Relaxed crystal structures

V3Tc2 (I4/mmm), relaxed in r2SCAN:
{"group": "I4/mmm", "cell": {"a": 2.997, "c": 15.024}, "sites": [["V", "2a", 0, 0, 0], ["V", "4e", 0, 0, 0.1989], ["Tc", "4e", 0, 0, 0.3991]]}

TiV2Ru2 (I4/mmm), relaxed in r2SCAN:
{"group": "I4/mmm", "cell": {"a": 3.006, "c": 15.18}, "sites": [["Ti", "2a", 0, 0, 0], ["V", "4e", 0, 0, 0.2011], ["Ru", "4e", 0, 0, 0.397]]}

TiV2Tc2 (I4/mmm), relaxed in r2SCAN:
{"group": "I4/mmm", "cell": {"a": 3.029, "c": 15.229}, "sites": [["Ti", "2a", 0, 0, 0], ["V", "4e", 0, 0, 0.198], ["Tc", "4e", 0, 0, 0.3942]]}

Ti2Mo2Ru (I4/mmm), relaxed in r2SCAN:
{"group": "I4/mmm", "cell": {"a": 3.107, "c": 15.708}, "sites": [["Ru", "2a", 0, 0, 0], ["Mo", "4e", 0, 0, 0.203], ["Ti", "4e", 0, 0, 0.4035]]}

V2Tc2Si (I4/mmm), relaxed in r2SCAN:
{"group": "I4/mmm", "cell": {"a": 3.002, "c": 14.636}, "sites": [["Si", "2a", 0, 0, 0], ["V", "4e", 0, 0, 0.1958], ["Tc", "4e", 0, 0, 0.3994]]}

ScNb2Tc2 (I4/mmm), relaxed in r2SCAN:
{"group": "I4/mmm", "cell": {"a": 3.209, "c": 16.39}, "sites": [["Sc", "2a", 0, 0, 0], ["Nb", "4e", 0, 0, 0.1938], ["Tc", "4e", 0, 0, 0.3918]]}

TiV2Mn2 (I4/mmm), relaxed in r2SCAN:
{"group": "I4/mmm", "cell": {"a": 2.934, "c": 14.95}, "sites": [["Ti", "2a", 0, 0, 0], ["V", "4e", 0, 0, 0.1961], ["Mn", "4e", 0, 0, 0.3945]]}

TiV2Tc2 (R-3m), relaxed in r2SCAN:
{"group": "R-3m", "cell": {"a": 4.29, "c": 26.444}, "sites": [["V", "3a", 0, 0, 0], ["Ti", "6c", 0, 0, 0.1011], ["Tc", "6c", 0, 0, 0.2004], ["V", "6c", 0, 0, 0.2991], ["Tc", "6c", 0, 0, 0.3969], ["V", "3b", 0, 0, 0.5]]}

TiV2Tc2 (P4/mmm), relaxed in r2SCAN:
{"group": "P4/mmm", "cell": {"a": 3.027, "c": 15.23}, "sites": [["Tc", "1a", 0, 0, 0], ["Ti", "2h", 0.5, 0.5, 0.1015], ["Tc", "2g", 0, 0, 0.2095], ["V", "2h", 0.5, 0.5, 0.3016], ["V", "2g", 0, 0, 0.4037], ["Tc", "1d", 0.5, 0.5, 0.5]]}
